Relaxed surfaces of CuMnVO4 (Pnma)

Miller indices refer to the conventional cell with roughly a = 10.7 Å, b = 6.2 Å, c = 4.9 Å. A slab's termination, or an adsorbate's site, needn't be the most stable one. Unless it was free, the lattice is the bulk crystal's, which may come from another functional.

A (010) slab (8 Cu, 8 Mn, 32 O and 8 V atoms), relaxed in r2SCAN+rVV10+U with the first 22 atoms held:
56
Lattice="5.0102 0 0 0 10.817 0 0 0 26.8111" pbc="T T F"
O 0.887 0.939 11.874
V 2.655 1.05 11.874
Mn 4.823 2.944 11.874
O 4.072 4.921 11.874
O 1.618 6.348 11.874
V 4.86 6.459 11.874
Mn 2.692 8.353 11.874
O 3.443 10.33 11.874
O 3.305 1.947 13.195
O 4.21 7.356 13.195
Cu 0 0 13.406
Cu 2.505 5.409 13.406
O 0.8 3.461 13.617
O 1.705 8.87 13.617
O 1.567 0.487 14.937
Mn 2.318 2.464 14.937
V 0.15 4.359 14.937
O 3.393 4.469 14.937
O 0.938 5.896 14.937
Mn 0.187 7.873 14.937
V 2.355 9.767 14.937
O 4.123 9.878 14.937
O 1.323 8.641 7.573
O 0.306 3.031 7.658
O 0.321 5.781 8.279
O 1.637 0.548 8.411
Cu 4.837 0.139 8.518
O 3.773 9.449 8.494
Mn 4.862 7.644 8.604
V 4.826 4.223 8.724
V 2.057 9.659 8.653
Mn 2.019 2.497 8.863
O 3.108 4.227 8.971
O 0.72 3.656 10.172
O 1.566 9.059 10.233
O 3.215 1.882 10.509
Cu 2.295 5.091 10.512
O 4.218 7.37 10.553
Cu 0.065 9.946 10.948
Cu 2.57 6.279 15.863
Cu 4.8 0.317 16.299
O 0.71 3.526 16.302
O 1.712 8.856 16.258
O 3.225 1.752 16.639
O 4.071 7.167 16.578
O 0.603 1.181 17.84
Mn 4.524 2.912 17.948
V 2.321 1.186 18.087
V 4.562 6.567 18.158
Mn 2.356 8.582 18.207
Cu 2.332 5.27 18.293
O 1.268 6.777 18.317
O 4.141 4.86 18.4
O 2.826 10.444 18.531
O 2.811 2.377 19.153
O 3.828 7.584 19.238

A (010) slab (8 Cu, 8 Mn, 32 O and 8 V atoms), relaxed in r2SCAN+rVV10+U with the first 22 atoms held:
56
Lattice="5.0102 0 0 0 10.817 0 0 0 26.6001" pbc="T T F"
O 0.887 0.939 11.874
V 2.655 1.05 11.874
Mn 4.823 2.944 11.874
O 4.072 4.921 11.874
O 1.618 6.348 11.874
V 4.86 6.459 11.874
Mn 2.692 8.353 11.874
O 3.443 10.33 11.874
O 3.305 1.947 13.195
O 4.21 7.356 13.195
Cu 0 0 13.406
Cu 2.505 5.409 13.406
O 0.8 3.461 13.617
O 1.705 8.87 13.617
O 1.567 0.487 14.937
Mn 2.318 2.464 14.937
V 0.15 4.359 14.937
O 3.393 4.469 14.937
O 0.938 5.896 14.937
Mn 0.187 7.873 14.937
V 2.355 9.767 14.937
O 4.123 9.878 14.937
O 1.106 3.509 7.53
O 1.399 8.916 7.53
O 1.56 0.707 8.636
O 0.942 6.116 8.639
Mn 2.526 2.539 8.693
O 3.722 4.254 8.712
V 0.405 4.429 8.714
Mn 4.987 7.95 8.694
O 3.794 9.667 8.714
V 2.1 9.839 8.714
Cu 4.925 1.065 9.464
Cu 2.585 6.478 9.468
O 1.019 3.6 10.196
O 1.486 9.011 10.196
O 3.482 1.838 10.438
O 4.03 7.25 10.438
Cu 2.475 4.462 10.992
Cu 0.031 9.871 10.993
O 0.848 3.488 16.231
O 1.657 8.896 16.231
Cu 4.948 0 16.552
O 3.401 1.882 16.555
Cu 2.566 5.408 16.553
O 4.114 7.291 16.555
O 0.929 1.109 17.828
O 1.575 6.517 17.828
V 2.671 1.043 17.926
Mn 4.762 2.895 17.928
O 4.157 4.848 17.878
V 4.843 6.452 17.926
Mn 2.752 8.303 17.928
O 3.357 10.257 17.879
O 3.294 1.961 19.155
O 4.22 7.369 19.155

A (301) slab (16 Cu, 16 Mn, 64 O and 16 V atoms), relaxed in r2SCAN+rVV10+U with the first 52 atoms held:
112
Lattice="6.1255 0 0 0 18.5183 0 0 0 28.1535" pbc="T T F"
V 4.594 17.22 11.915
O 0.211 2.671 12.029
O 2.852 2.671 12.029
Mn 4.594 11.131 11.968
V 4.594 7.717 12.09
O 1.531 16.008 12.094
Mn 4.594 1.568 12.186
O 3.274 18.272 12.263
O 5.915 18.272 12.263
O 1.531 13.183 12.37
Cu 0 5.193 12.613
Cu 3.063 5.193 12.613
Cu 0 14.452 12.613
Cu 3.063 14.452 12.613
O 4.594 15.721 12.857
Mn 1.531 8.817 13.041
O 0.211 10.632 12.963
O 2.852 10.632 12.963
V 1.531 2.668 13.137
O 4.594 12.895 13.133
O 3.274 7.714 13.198
O 5.915 7.714 13.198
V 1.531 11.683 13.312
Mn 1.531 17.773 13.259
O 1.531 4.205 13.924
O 4.594 5.021 13.894
O 4.594 2.113 14.229
O 1.531 1.298 14.259
V 4.594 13.154 14.841
Mn 4.594 7.064 14.894
V 4.594 3.651 15.017
O 1.531 11.942 15.02
O 0.211 17.123 14.956
O 2.852 17.123 14.956
Mn 4.594 16.02 15.113
O 3.274 14.205 15.19
O 5.915 14.205 15.19
O 1.531 9.116 15.296
Cu 0 1.126 15.54
Cu 3.063 1.126 15.54
Cu 0 10.385 15.54
Cu 3.063 10.385 15.54
O 4.594 11.654 15.784
O 0.211 6.565 15.89
O 2.852 6.565 15.89
Mn 1.531 4.75 15.968
O 3.274 3.648 16.124
O 5.915 3.648 16.124
O 4.594 8.829 16.06
V 1.531 17.12 16.063
V 1.531 7.617 16.239
Mn 1.531 13.706 16.186
O 4.594 2.145 7.383
O 4.594 13.086 8.213
O 4.594 10.083 8.579
V 4.594 2.603 8.908
O 0.164 6.537 9.026
O 2.899 6.537 9.026
V 4.594 11.718 9.206
Mn 4.594 14.894 9.211
O 3.25 3.66 9.285
O 5.938 3.66 9.285
Mn 4.594 5.429 9.362
Cu 3.072 9.266 9.553
Cu 6.116 9.266 9.553
O 1.531 17.477 9.601
Cu 0.033 0.053 9.758
Cu 3.029 0.053 9.758
O 4.594 1.114 9.985
V 1.531 6.794 9.95
O 0.277 14.766 9.954
O 2.786 14.766 9.954
O 4.594 16.809 10.248
Mn 1.531 3.575 10.339
O 3.252 11.883 10.303
O 5.936 11.883 10.303
Mn 1.531 12.952 10.25
V 1.531 15.89 10.37
O 1.531 8.536 10.517
O 4.594 9.135 11.133
O 1.531 5.553 11.282
O 4.594 6.178 11.303
O 1.531 0.141 16.851
O 4.594 0.765 16.871
O 1.531 15.702 17.02
O 4.594 16.3 17.637
Mn 4.594 2.744 17.814
V 4.594 8.947 17.783
O 1.531 8.028 17.905
Mn 4.594 11.885 17.903
O 0.19 12.954 17.85
O 2.873 12.954 17.85
O 1.531 5.205 18.169
O 3.34 10.071 18.199
O 5.849 10.071 18.199
V 4.594 18.043 18.203
Cu 3.096 6.266 18.396
Cu 6.092 6.266 18.396
O 4.594 7.36 18.553
Cu 0.009 15.571 18.6
Cu 3.053 15.571 18.6
Mn 1.531 0.889 18.791
O 0.187 2.659 18.868
O 2.875 2.659 18.868
Mn 1.531 9.943 18.943
V 1.531 13.119 18.947
O 3.226 18.299 19.127
O 5.962 18.299 19.127
V 1.531 3.715 19.246
O 1.531 14.754 19.574
O 1.531 11.751 19.941
O 1.531 4.173 20.771

A (210) slab (12 Cu, 12 Mn, 48 O and 12 V atoms, net moment 0.2 μB), relaxed in r2SCAN+rVV10+U with the first 28 atoms held:
84
Lattice="5.0102 0 0 0 16.3431 0 0 0 26.0747" pbc="T T F"
Cu 2.505 5.876 11.334
Cu 0 14.047 11.334
O 3.305 1.447 12.041
O 0.938 7.346 11.983
O 4.21 9.618 12.041
O 1.567 15.518 11.983
Mn 4.823 3.097 12.168
Mn 2.692 11.268 12.168
O 0.8 4.745 12.934
O 1.705 12.917 12.934
V 0.15 6.329 13.135
O 3.393 6.402 13.052
V 2.355 14.5 13.135
O 4.123 14.574 13.052
Cu 0 0 13.361
Cu 2.505 8.172 13.361
V 2.655 1.843 13.588
V 4.86 10.014 13.588
O 0.887 1.77 13.671
O 1.618 9.941 13.671
O 3.305 3.427 13.789
O 4.21 11.598 13.789
Mn 2.318 5.075 14.555
Mn 0.187 13.246 14.555
O 3.443 0.825 14.74
O 0.8 6.725 14.681
O 4.072 8.997 14.74
O 1.705 14.896 14.681
O 3.611 5.304 7.795
O 3.903 13.476 7.795
Cu 2.213 4.112 7.969
Cu 0.291 12.283 7.97
O 0.533 3.394 8.209
O 1.973 11.568 8.21
Mn 2.473 6.903 8.436
Mn 0.032 15.074 8.435
O 1.025 0.442 8.538
O 1.48 8.614 8.536
V 0.255 1.905 9.059
V 2.25 10.078 9.058
O 3.613 1.662 9.221
O 3.902 9.834 9.22
V 4.638 5.24 9.293
V 2.876 13.411 9.292
O 1.294 5.672 9.667
O 1.211 13.844 9.668
O 3.904 6.877 9.877
O 3.61 15.049 9.875
Mn 2.483 0.288 10.424
Cu 2.456 3.246 10.439
Mn 0.02 8.461 10.426
Cu 0.047 11.415 10.44
O 0.942 2.137 10.669
O 3.912 4.354 10.746
O 1.563 10.309 10.667
O 3.604 12.528 10.745
Cu 4.868 2.468 15.344
Cu 2.452 9.645 15.592
O 1.466 3.64 15.87
O 3.283 6.157 16.04
O 4.292 14.491 15.984
O 0.975 12.11 16.241
Mn 4.873 7.614 16.317
Mn 2.667 15.815 16.261
O 0.885 9.428 16.743
O 1.586 1.089 16.936
O 3.861 2.621 17.092
V 2.124 2.736 17.173
O 3.461 10.809 17.162
V 0.205 10.997 17.334
Cu 2.551 12.668 17.355
O 1.636 14.432 17.567
V 4.919 14.455 17.604
O 0.958 6.328 17.665
V 2.683 6.324 17.66
O 3.357 7.883 18.129
Mn 5.003 1.382 18.299
O 4.256 13.039 18.276
O 4.278 15.918 18.284
Cu 0.128 4.61 18.362
Mn 2.34 9.518 18.41
O 1.227 3.048 18.645
O 3.308 5.053 18.561
O 0.94 10.893 18.861

A (101) slab (12 Cu, 12 Mn, 48 O and 12 V atoms), relaxed in r2SCAN+rVV10+U with the first 32 atoms held:
84
Lattice="6.1255 0 0 0 11.921 0 0 0 28.1987" pbc="T T F"
Cu 0 0 11.826
Cu 3.063 0 11.826
Cu 0 5.961 11.826
Cu 3.063 5.961 11.826
O 1.531 10.696 12.237
O 0.211 3.477 12.555
O 2.852 3.477 12.555
Mn 4.594 8.711 12.894
O 4.594 6.44 13.026
O 4.594 10.82 13.043
Mn 4.594 2.593 13.233
V 1.531 4.018 13.522
O 1.531 5.744 13.453
V 1.531 9.852 13.794
O 0.211 8.765 14.007
O 2.852 8.765 14.007
O 3.274 1.05 14.192
O 5.915 1.05 14.192
V 4.594 11.884 14.404
O 4.594 4.071 14.746
V 4.594 5.797 14.677
Mn 1.531 7.222 14.965
O 1.531 3.376 15.172
O 1.531 10.916 15.155
Mn 1.531 1.104 15.305
O 3.274 6.338 15.643
O 5.915 6.338 15.643
O 4.594 11.041 15.962
Cu 0 3.855 16.372
Cu 3.063 3.855 16.372
Cu 0 9.815 16.372
Cu 3.063 9.815 16.372
O 1.494 0.783 7.574
Cu 5.86 1.147 7.662
O 2.979 5.79 7.95
Cu 3.764 7.437 7.893
O 0.243 5.329 8.07
O 4.227 0.966 8.483
O 4.755 8.819 8.552
Mn 4.624 10.832 8.68
Mn 4.61 4.821 8.836
V 1.496 6.084 8.891
O 1.178 7.734 9.049
V 1.635 0.076 9.12
O 2.693 10.613 9.135
O 5.97 2.9 9.622
O 3.421 3.396 9.724
O 0.191 11.214 9.733
V 4.507 2.068 9.853
V 4.833 8.01 10.147
O 4.834 6.276 10.289
O 2.095 1.166 10.39
Mn 1.638 9.289 10.38
O 1.609 5.441 10.568
Mn 1.578 3.221 10.718
O 3.414 8.451 11.025
O 6.002 8.668 11.217
O 4.642 1.258 11.423
O 1.579 8.558 16.776
O 2.94 1.147 16.982
O 0.351 1.365 17.173
Mn 4.64 6.594 17.481
O 4.672 4.374 17.631
Mn 4.701 0.527 17.819
O 5.158 8.649 17.808
O 1.771 3.54 17.909
V 1.77 1.805 18.052
V 1.445 7.747 18.345
O 0.359 6.419 18.474
O 3.254 10.523 18.466
O 2.907 6.915 18.577
V 4.698 9.739 19.078
O 5.756 11.123 19.063
O 4.241 2.082 19.15
V 4.559 3.731 19.308
Mn 1.547 4.994 19.363
Mn 1.561 10.905 19.519
O 1.692 0.996 19.647
O 1.164 8.849 19.715
O 3.306 4.486 20.129
O 6.041 4.025 20.249
Cu 0.702 2.378 20.305
Cu 2.797 8.668 20.536
O 4.557 9.032 20.625
